Relaxed surfaces of CsTe8Hf24Sb20 (P-6m2)

Miller indices refer to the conventional cell with roughly a = 8.3 Å, c = 25.8 Å. A slab's termination, or an adsorbate's site, needn't be the most stable one. Unless it was free, the lattice is the bulk crystal's, which may come from another functional.

A (0001) slab (2 Cs, 48 Hf, 40 Sb and 16 Te atoms), relaxed in r2SCAN with the first 88 atoms held:
106
Lattice="8.3592 0 0 0 14.4786 0 0 0 42.1685" pbc="T T F"
Hf 0 0 12.906
Hf 2.07 3.631 12.902
Hf 6.289 3.631 12.902
Hf 0 7.216 12.902
Hf 4.18 7.239 12.906
Hf 2.11 10.87 12.902
Hf 6.25 10.87 12.902
Hf 4.18 14.456 12.902
Sb 4.18 2.413 14.544
Sb 0 9.652 14.544
Sb 0 2.412 14.565
Sb 2.091 6.033 14.565
Sb 6.268 6.033 14.565
Sb 4.18 9.651 14.565
Sb 2.089 13.273 14.565
Sb 6.271 13.273 14.565
Hf 0 0 16.157
Hf 4.18 0.006 16.153
Hf 2.095 3.617 16.153
Hf 6.264 3.617 16.153
Hf 0 7.246 16.153
Hf 4.18 7.239 16.157
Hf 2.084 10.856 16.153
Hf 6.275 10.856 16.153
Sb 2.09 1.207 17.821
Sb 6.269 1.207 17.821
Sb 0 4.826 17.814
Sb 4.18 4.826 17.821
Sb 2.09 8.446 17.821
Sb 6.269 8.446 17.821
Sb 0 12.065 17.821
Sb 4.18 12.065 17.814
Hf 0 0 19.46
Hf 2.088 3.621 19.46
Hf 6.271 3.621 19.46
Hf 0 7.237 19.46
Hf 4.18 7.239 19.46
Hf 2.092 10.86 19.46
Hf 6.267 10.86 19.46
Hf 4.18 14.476 19.46
Sb 0 2.413 21.084
Sb 4.18 2.413 21.084
Sb 2.09 6.033 21.084
Sb 6.269 6.033 21.084
Sb 0 9.652 21.084
Sb 4.18 9.652 21.084
Sb 2.09 13.272 21.084
Sb 6.269 13.272 21.084
Hf 0 0 22.708
Hf 2.088 3.621 22.709
Hf 6.271 3.621 22.709
Hf 0 7.237 22.709
Hf 4.18 7.239 22.708
Hf 2.092 10.86 22.709
Hf 6.267 10.86 22.709
Hf 4.18 14.476 22.709
Sb 2.09 1.207 24.348
Sb 6.269 1.207 24.348
Sb 4.18 4.826 24.348
Sb 2.09 8.446 24.348
Sb 6.269 8.446 24.348
Sb 0 12.065 24.348
Sb 0 4.826 24.355
Sb 4.18 12.065 24.355
Hf 0 0 26.011
Hf 4.18 0.006 26.015
Hf 2.095 3.617 26.015
Hf 6.264 3.617 26.015
Hf 0 7.246 26.015
Hf 4.18 7.239 26.011
Hf 2.084 10.856 26.015
Hf 6.275 10.856 26.015
Sb 0 2.412 27.603
Sb 4.18 2.413 27.624
Sb 2.091 6.033 27.603
Sb 6.268 6.033 27.603
Sb 0 9.652 27.624
Sb 4.18 9.651 27.603
Sb 2.089 13.273 27.603
Sb 6.271 13.273 27.603
Hf 0 0 29.262
Hf 2.07 3.631 29.266
Hf 6.289 3.631 29.266
Hf 0 7.216 29.266
Hf 4.18 7.239 29.262
Hf 2.11 10.87 29.266
Hf 6.25 10.87 29.266
Hf 4.18 14.456 29.266
Cs 0 14.475 8.498
Te 2.108 1.218 11.279
Te 6.251 1.218 11.279
Te 0 4.823 11.265
Te 4.18 4.825 11.302
Te 2.089 8.446 11.304
Te 6.27 8.446 11.304
Te 0 12.045 11.281
Te 4.18 12.069 11.256
Te 2.091 1.206 30.865
Te 6.269 1.206 30.865
Te 0 4.83 30.913
Te 4.18 4.805 30.887
Te 2.072 8.457 30.889
Te 6.288 8.457 30.889
Te 0 12.064 30.866
Te 4.18 12.062 30.903
Cs 4.18 7.236 33.671

A (10-10) slab (2 Cs, 48 Hf, 40 Sb and 16 Te atoms), relaxed in r2SCAN with the first 39 atoms held:
106
Lattice="8.3592 0 0 0 25.7885 0 0 0 29.6587" pbc="T T F"
Hf 2.07 4.712 13.01
Hf 6.289 4.712 13.01
Hf 2.095 7.963 13.025
Hf 6.264 7.963 13.025
Hf 2.088 11.27 13.02
Hf 6.271 11.27 13.02
Hf 2.088 14.519 13.02
Hf 6.271 14.519 13.02
Hf 2.095 17.825 13.025
Hf 6.264 17.825 13.025
Hf 2.07 21.076 13.01
Hf 6.289 21.076 13.01
Sb 0 6.375 14.229
Sb 4.18 6.354 14.228
Sb 0 12.894 14.228
Sb 4.18 12.894 14.228
Sb 0 19.413 14.229
Sb 4.18 19.434 14.228
Te 2.099 3.101 15.429
Te 6.26 3.101 15.429
Sb 2.09 9.631 15.435
Sb 6.269 9.631 15.435
Sb 2.09 16.158 15.435
Sb 6.269 16.158 15.435
Te 2.099 22.688 15.429
Te 6.26 22.688 15.429
Cs 0 0 16.641
Hf 0 4.716 16.641
Hf 0 7.967 16.641
Hf 4.18 7.963 16.635
Hf 0 11.27 16.641
Hf 4.18 11.27 16.643
Hf 0 14.518 16.641
Hf 4.18 14.519 16.643
Hf 0 17.821 16.641
Hf 4.18 17.825 16.635
Hf 0 21.072 16.641
Hf 4.18 4.712 16.664
Hf 4.18 21.076 16.664
Te 2.099 3.573 7.983
Te 6.26 3.573 7.983
Te 2.099 22.216 7.983
Te 6.26 22.216 7.983
Sb 2.09 9.64 8.109
Sb 6.269 9.64 8.109
Sb 2.09 16.148 8.109
Sb 6.269 16.148 8.109
Cs 4.18 0 8.837
Hf 0 8.086 9.431
Hf 4.18 8.085 9.439
Hf 0 11.172 9.438
Hf 4.18 11.172 9.433
Hf 0 14.616 9.438
Hf 4.18 14.616 9.433
Hf 0 17.702 9.431
Hf 4.18 17.703 9.439
Hf 0 4.632 9.524
Hf 4.18 4.657 9.523
Hf 4.18 21.131 9.523
Hf 0 21.157 9.524
Sb 2.085 6.42 10.602
Sb 6.275 6.42 10.602
Sb 2.09 12.894 10.583
Sb 6.269 12.894 10.583
Sb 2.085 19.368 10.602
Sb 6.275 19.368 10.602
Te 0 3.031 11.84
Te 4.18 3.051 11.847
Sb 0 9.628 11.845
Sb 4.18 9.634 11.844
Sb 0 16.161 11.845
Sb 4.18 16.154 11.844
Te 4.18 22.738 11.847
Te 0 22.758 11.84
Sb 2.089 6.417 17.801
Sb 6.271 6.417 17.801
Sb 2.09 12.894 17.815
Sb 6.27 12.894 17.815
Sb 2.089 19.371 17.801
Sb 6.271 19.371 17.801
Te 0 3.169 19.126
Te 4.18 3.152 19.117
Sb 0 9.638 19.073
Sb 4.18 9.633 19.074
Sb 0 16.15 19.073
Sb 4.18 16.156 19.074
Te 0 22.619 19.126
Te 4.18 22.636 19.117
Hf 2.11 4.914 20.14
Hf 6.25 4.914 20.14
Hf 2.11 20.874 20.14
Hf 6.25 20.874 20.14
Hf 2.091 11.363 20.214
Hf 6.269 11.363 20.214
Hf 2.091 14.426 20.214
Hf 6.269 14.426 20.214
Hf 2.086 7.916 20.253
Hf 6.273 7.916 20.253
Hf 2.086 17.872 20.253
Hf 6.273 17.872 20.253
Sb 0 6.401 21.582
Sb 4.18 6.42 21.596
Sb 0 12.894 21.558
Sb 4.18 12.894 21.559
Sb 0 19.387 21.582
Sb 4.18 19.368 21.596

A (0001) slab (1 Cs, 24 Hf, 20 Sb and 8 Te atoms), relaxed in r2SCAN with the first 36 atoms held:
53
Lattice="8.3592 0 0 -4.1796 7.2393 0 0 0 39.0946" pbc="T T F"
Hf 0 0 13.083
Hf 4.18 0.006 13.08
Hf 2.095 3.617 13.08
Hf 6.264 3.617 13.08
Sb 2.09 1.207 14.747
Sb 6.269 1.207 14.747
Sb 0 4.826 14.74
Sb 4.18 4.826 14.747
Hf 0 0 16.386
Hf -2.088 3.621 16.386
Hf 2.088 3.621 16.386
Hf 0 7.237 16.386
Sb 0 2.413 18.01
Sb 4.18 2.413 18.01
Sb -2.09 6.033 18.01
Sb 2.09 6.033 18.01
Hf 0 0 19.634
Hf -2.088 3.621 19.635
Hf 2.088 3.621 19.635
Hf 0 7.237 19.635
Sb 2.09 1.207 21.274
Sb 6.269 1.207 21.274
Sb 0 4.826 21.281
Sb 4.18 4.826 21.274
Hf 0 0 22.937
Hf 4.18 0.006 22.941
Hf 2.095 3.617 22.941
Hf 6.264 3.617 22.941
Sb 0 2.412 24.529
Sb -2.091 6.033 24.529
Sb 2.091 6.033 24.529
Sb 4.18 2.413 24.55
Hf 0 0 26.188
Hf -2.07 3.631 26.192
Hf 2.07 3.631 26.192
Hf 0 7.216 26.192
Te 2.09 1.207 8.201
Te 6.269 1.207 8.201
Te 0 4.826 8.198
Te 4.18 4.826 8.201
Hf 0 0 9.798
Hf -2.088 3.62 9.798
Hf 2.088 3.62 9.798
Hf 0 7.238 9.798
Sb 0 2.413 11.48
Sb 4.18 2.413 11.473
Sb -2.09 6.033 11.48
Sb 2.09 6.033 11.48
Te 2.113 1.22 27.821
Te 6.246 1.22 27.821
Te 4.18 4.799 27.821
Te 0 4.826 27.855
Cs 0 0 30.5

A (20-21) slab (3 Cs, 72 Hf, 60 Sb and 24 Te atoms), relaxed in r2SCAN with the first 63 atoms held:
159
Lattice="8.3592 0 0 4.1796 52.0826 0 0 0 28.2142" pbc="T T F"
Sb 4.18 12.098 11.946
Sb 8.359 12.098 11.946
Sb 6.269 38.14 11.946
Sb 10.449 38.14 11.946
Hf 4.18 46.406 11.911
Cs 8.359 51.076 12.544
Sb 2.09 8.699 12.687
Sb 6.269 8.699 12.687
Sb 4.18 34.733 12.686
Sb 8.359 34.74 12.687
Sb 4.18 18.554 12.854
Sb 8.359 18.575 12.855
Sb 6.271 44.595 12.852
Sb 10.448 44.595 12.852
Hf 4.18 3.664 13.199
Hf 8.359 3.657 13.221
Hf 6.25 29.703 13.187
Hf 10.469 29.703 13.187
Hf 8.359 6.881 13.644
Sb 2.09 15.162 13.595
Sb 6.269 15.162 13.595
Sb 4.18 41.211 13.596
Sb 8.359 41.204 13.595
Hf 4.18 6.884 13.651
Hf 6.275 32.921 13.654
Hf 10.444 32.921 13.654
Hf 4.18 10.155 14.11
Hf 8.359 10.154 14.112
Hf 6.267 36.196 14.109
Hf 10.451 36.196 14.109
Te 2.081 21.63 14.497
Te 6.278 21.63 14.497
Te 4.18 47.697 14.506
Te 8.359 47.669 14.513
Sb 2.091 5.14 14.624
Sb 6.268 5.14 14.624
Hf 4.18 13.371 14.562
Hf 8.359 13.371 14.564
Sb 4.18 31.181 14.626
Sb 8.359 31.16 14.622
Hf 6.267 39.413 14.56
Hf 10.451 39.413 14.56
Hf 4.18 16.642 15.021
Hf 8.359 16.647 15.015
Hf 6.275 42.687 15.024
Hf 10.444 42.687 15.024
Te 4.18 1.727 15.375
Te 8.359 1.702 15.36
Te 6.278 27.771 15.359
Te 10.44 27.771 15.359
Sb 2.09 11.595 15.531
Sb 6.269 11.595 15.531
Hf 4.18 19.861 15.473
Hf 8.359 19.862 15.496
Sb 4.18 37.636 15.531
Sb 8.359 37.636 15.531
Hf 6.25 45.908 15.462
Hf 10.469 45.908 15.462
Cs 4.18 24.532 16.128
Sb 4.18 8.196 16.272
Sb 8.359 8.188 16.271
Sb 6.269 34.237 16.272
Sb 10.449 34.237 16.272
Te 4.18 3.391 7.971
Te 8.359 3.416 7.969
Te 6.282 29.191 8.085
Te 10.436 29.191 8.085
Sb 4.18 9.241 9.009
Sb 8.359 9.244 9.005
Cs 8.359 25.692 8.959
Sb 6.27 35.267 9.015
Sb 10.448 35.267 9.015
Hf 2.093 4.132 9.657
Hf 6.266 4.132 9.657
Hf 4.18 30.089 9.735
Hf 8.359 30.129 9.729
Sb 4.18 15.687 9.941
Sb 8.359 15.682 9.932
Sb 6.27 41.716 9.932
Sb 10.448 41.716 9.932
Hf 2.086 7.516 10.089
Hf 6.273 7.516 10.089
Hf 4.18 33.54 10.092
Hf 8.359 33.536 10.1
Hf 2.09 10.577 10.533
Hf 6.269 10.577 10.533
Te 4.18 21.661 10.531
Hf 4.18 36.613 10.534
Hf 8.359 36.614 10.531
Te 8.359 21.696 10.554
Te 6.277 47.73 10.587
Te 10.442 47.73 10.587
Sb 4.18 5.705 11.04
Sb 8.359 5.696 11.042
Hf 2.09 13.962 11.008
Hf 6.269 13.962 11.008
Sb 6.262 31.724 11.037
Sb 10.456 31.724 11.037
Hf 4.18 39.998 11.011
Hf 8.359 39.999 11.007
Hf 4.18 43.085 11.443
Hf 2.083 17.052 11.456
Hf 6.276 17.052 11.456
Hf 8.359 43.082 11.451
Te 2.079 2.229 11.762
Te 6.28 2.229 11.762
Te 4.18 28.194 11.813
Te 8.359 28.231 11.834
Hf 2.1 20.422 11.934
Hf 6.259 20.422 11.934
Hf 8.359 46.455 11.944
Sb 2.091 18.018 16.378
Sb 6.268 18.018 16.378
Sb 4.18 44.052 16.378
Sb 8.359 44.073 16.374
Hf 2.065 3.303 16.675
Hf 6.294 3.303 16.675
Hf 4.18 29.367 16.685
Hf 8.359 29.358 16.698
Hf 2.096 6.298 17.225
Hf 6.263 6.298 17.225
Sb 4.18 14.642 17.216
Sb 8.359 14.648 17.218
Hf 4.18 32.344 17.232
Hf 8.359 32.341 17.221
Sb 6.269 40.679 17.214
Sb 10.449 40.679 17.214
Hf 2.089 9.73 17.676
Hf 6.271 9.73 17.676
Hf 4.18 35.773 17.676
Hf 8.359 35.773 17.675
Hf 2.089 12.769 18.113
Hf 6.27 12.769 18.113
Te 4.18 21.078 18.145
Te 8.359 21.097 18.137
Hf 4.18 38.811 18.117
Hf 8.359 38.811 18.117
Te 6.268 47.107 18.122
Te 10.451 47.107 18.122
Sb 4.18 4.586 18.3
Sb 8.359 4.608 18.318
Sb 6.269 30.647 18.324
Sb 10.449 30.647 18.324
Hf 2.096 16.202 18.611
Hf 6.263 16.202 18.611
Hf 4.18 42.233 18.607
Hf 8.359 42.239 18.594
Hf 2.067 19.197 18.889
Hf 6.292 19.197 18.889
Hf 4.18 45.242 18.884
Hf 8.359 45.247 18.887
Sb 4.18 11.059 19.221
Sb 8.359 11.06 19.223
Sb 6.27 37.098 19.224
Sb 10.449 37.098 19.224
Sb 4.18 17.535 20.127
Sb 8.359 17.512 20.136
Sb 6.271 43.553 20.123
Sb 10.447 43.553 20.123

A (10-11) slab (2 Cs, 48 Hf, 40 Sb and 16 Te atoms), relaxed in r2SCAN with the first 68 atoms held:
106
Lattice="8.3592 0 0 4.1796 26.7853 0 0 0 33.5776" pbc="T T F"
Hf 4.18 12.021 12.443
Hf 8.359 12.021 12.445
Sb 2.09 10.132 13.165
Sb 6.269 10.132 13.165
Hf 2.07 1.605 13.266
Hf 6.289 1.605 13.266
Hf 4.18 15.202 13.335
Hf 8.359 15.207 13.33
Sb 4.18 6.664 13.445
Sb 8.359 6.657 13.443
Te 6.278 20.214 13.484
Te 10.44 20.214 13.484
Hf 2.095 4.731 14.159
Hf 6.264 4.731 14.159
Hf 4.18 18.331 14.214
Hf 8.359 18.329 14.237
Sb 4.18 2.857 14.883
Sb 8.359 2.877 14.89
Sb 6.268 16.408 14.926
Sb 10.45 16.408 14.926
Hf 2.088 7.916 15.048
Hf 6.271 7.916 15.048
Sb 4.18 12.948 15.209
Sb 8.359 12.955 15.211
Te 6.278 26.185 15.16
Te 10.44 26.185 15.16
Cs 4.18 22.872 15.489
Hf 2.088 11.044 15.926
Hf 6.271 11.044 15.926
Sb 4.18 9.153 16.65
Sb 8.359 9.153 16.65
Hf 4.18 0.618 16.784
Hf 8.359 0.628 16.763
Hf 6.264 14.226 16.824
Hf 10.454 14.226 16.824
Sb 2.09 5.685 16.93
Sb 6.269 5.685 16.93
Te 4.18 19.232 16.984
Te 8.359 19.261 16.981
Hf 4.18 3.756 17.635
Hf 8.359 3.757 17.642
Hf 6.289 17.36 17.689
Hf 10.429 17.36 17.689
Sb 2.089 1.899 18.373
Sb 6.271 1.899 18.373
Sb 8.359 15.429 18.413
Sb 4.18 15.45 18.418
Hf 4.18 6.937 18.537
Hf 8.359 6.938 18.535
Te 8.359 25.179 18.643
Sb 2.09 11.969 18.694
Sb 6.269 11.969 18.694
Te 4.18 25.202 18.66
Hf 4.18 10.064 19.415
Hf 8.359 10.065 19.412
Sb 2.09 8.175 20.135
Sb 6.269 8.175 20.135
Hf 6.289 26.434 20.236
Hf 10.429 26.434 20.236
Hf 8.359 13.245 20.305
Hf 4.18 13.25 20.3
Sb 4.18 4.7 20.413
Sb 8.359 4.707 20.415
Te 6.26 18.258 20.454
Te 10.458 18.258 20.454
Hf 2.084 2.775 21.129
Hf 6.275 2.775 21.129
Hf 8.359 16.375 21.184
Te 2.09 2.049 8.083
Te 6.269 2.049 8.083
Hf 4.18 2.516 9.858
Hf 8.359 2.511 9.855
Sb 2.091 7.692 9.86
Sb 6.268 7.692 9.86
Hf 4.18 5.838 10.712
Hf 8.359 5.842 10.706
Sb 2.087 3.921 11.408
Sb 6.272 3.921 11.408
Hf 4.18 8.81 11.548
Hf 8.359 8.807 11.55
Te 8.359 0.339 11.668
Te 4.18 0.358 11.682
Sb 6.269 13.925 11.694
Sb 10.449 13.925 11.694
Hf 4.18 16.379 21.224
Sb 6.27 14.428 21.84
Sb 10.448 14.428 21.84
Sb 4.18 0.872 21.94
Sb 8.359 0.86 21.921
Hf 2.091 6.034 22.023
Hf 6.269 6.034 22.023
Sb 4.18 10.981 22.204
Sb 8.359 10.974 22.203
Cs 8.359 20.676 22.394
Hf 2.092 9.006 22.845
Hf 6.267 9.006 22.845
Sb 4.18 7.163 23.72
Sb 8.359 7.165 23.717
Hf 2.084 12.323 23.798
Hf 6.275 12.323 23.798
Te 4.18 17.232 24.003
Te 8.359 17.202 24.013
Hf 6.242 15.24 24.496
Hf 10.476 15.24 24.496
Sb 4.18 13.399 25.498
Sb 8.359 13.43 25.488

A (10-11) slab (2 Cs, 48 Hf, 40 Sb and 16 Te atoms), relaxed in r2SCAN with the first 69 atoms held:
106
Lattice="8.3592 0 0 4.1796 26.7853 0 0 0 33.5735" pbc="T T F"
Hf 2.092 13 12.444
Hf 6.267 13 12.444
Sb 4.18 11.11 13.168
Sb 8.359 11.11 13.167
Hf 4.18 2.584 13.28
Hf 8.359 2.574 13.302
Hf 6.275 16.183 13.341
Hf 10.444 16.183 13.341
Sb 2.09 7.642 13.447
Sb 6.269 7.642 13.447
Te 4.18 21.217 13.498
Te 8.359 21.188 13.501
Hf 4.18 5.714 14.159
Hf 8.359 5.712 14.152
Hf 6.25 19.316 14.206
Hf 10.469 19.316 14.206
Sb 2.091 3.856 14.89
Sb 6.268 3.856 14.89
Sb 4.18 17.386 14.931
Sb 8.359 17.407 14.935
Hf 4.18 8.894 15.052
Hf 8.359 8.893 15.054
Te 4.18 0.374 15.177
Te 8.359 0.351 15.16
Sb 6.269 13.926 15.211
Sb 10.449 13.926 15.211
Hf 4.18 12.021 15.93
Hf 8.359 12.021 15.932
Sb 2.09 10.132 16.652
Sb 6.269 10.132 16.652
Hf 2.07 1.605 16.753
Hf 6.289 1.605 16.753
Hf 4.18 15.202 16.822
Hf 8.359 15.207 16.817
Sb 4.18 6.664 16.932
Sb 8.359 6.657 16.93
Te 6.278 20.214 16.971
Te 10.44 20.214 16.971
Hf 2.095 4.731 17.646
Hf 6.264 4.731 17.646
Hf 4.18 18.331 17.701
Hf 8.359 18.329 17.724
Sb 4.18 2.857 18.37
Sb 8.359 2.877 18.377
Sb 6.268 16.408 18.414
Sb 10.45 16.408 18.414
Hf 2.088 7.916 18.536
Hf 6.271 7.916 18.536
Te 6.278 26.185 18.647
Te 10.44 26.185 18.647
Sb 4.18 12.948 18.696
Sb 8.359 12.955 18.698
Cs 4.18 22.872 18.976
Hf 2.088 11.044 19.414
Hf 6.271 11.044 19.414
Sb 4.18 9.153 20.137
Sb 8.359 9.153 20.137
Hf 4.18 0.618 20.271
Hf 8.359 0.628 20.25
Hf 6.264 14.226 20.311
Hf 10.454 14.226 20.311
Sb 2.09 5.685 20.417
Sb 6.269 5.685 20.417
Te 4.18 19.232 20.471
Te 8.359 19.261 20.468
Hf 4.18 3.756 21.122
Hf 8.359 3.757 21.129
Hf 6.289 17.36 21.176
Hf 10.429 17.36 21.176
Te 4.18 2.989 8.076
Te 8.359 3.011 8.077
Hf 2.093 3.494 9.849
Hf 6.266 3.494 9.849
Sb 4.18 8.655 9.869
Sb 8.359 8.659 9.866
Hf 2.086 6.805 10.717
Hf 6.273 6.805 10.717
Sb 4.18 4.886 11.413
Sb 8.359 4.877 11.415
Hf 2.09 9.785 11.552
Hf 6.269 9.785 11.552
Te 2.082 1.321 11.675
Te 6.277 1.321 11.675
Sb 4.18 14.908 11.702
Sb 8.359 14.904 11.695
Cs 8.359 24.714 12.124
Sb 4.18 15.418 21.838
Sb 8.359 15.396 21.841
Sb 2.089 1.855 21.931
Sb 6.27 1.855 21.931
Hf 4.18 7.013 22.025
Hf 8.359 7.012 22.027
Sb 2.09 11.952 22.201
Sb 6.27 11.952 22.201
Hf 4.18 9.985 22.849
Hf 8.359 9.985 22.85
Sb 2.09 8.142 23.72
Sb 6.269 8.142 23.72
Hf 4.18 13.297 23.786
Hf 8.359 13.289 23.799
Te 6.272 18.175 23.974
Te 10.447 18.175 23.974
Hf 4.18 16.231 24.493
Hf 8.359 16.226 24.491
Sb 6.268 14.387 25.484
Sb 10.451 14.387 25.484
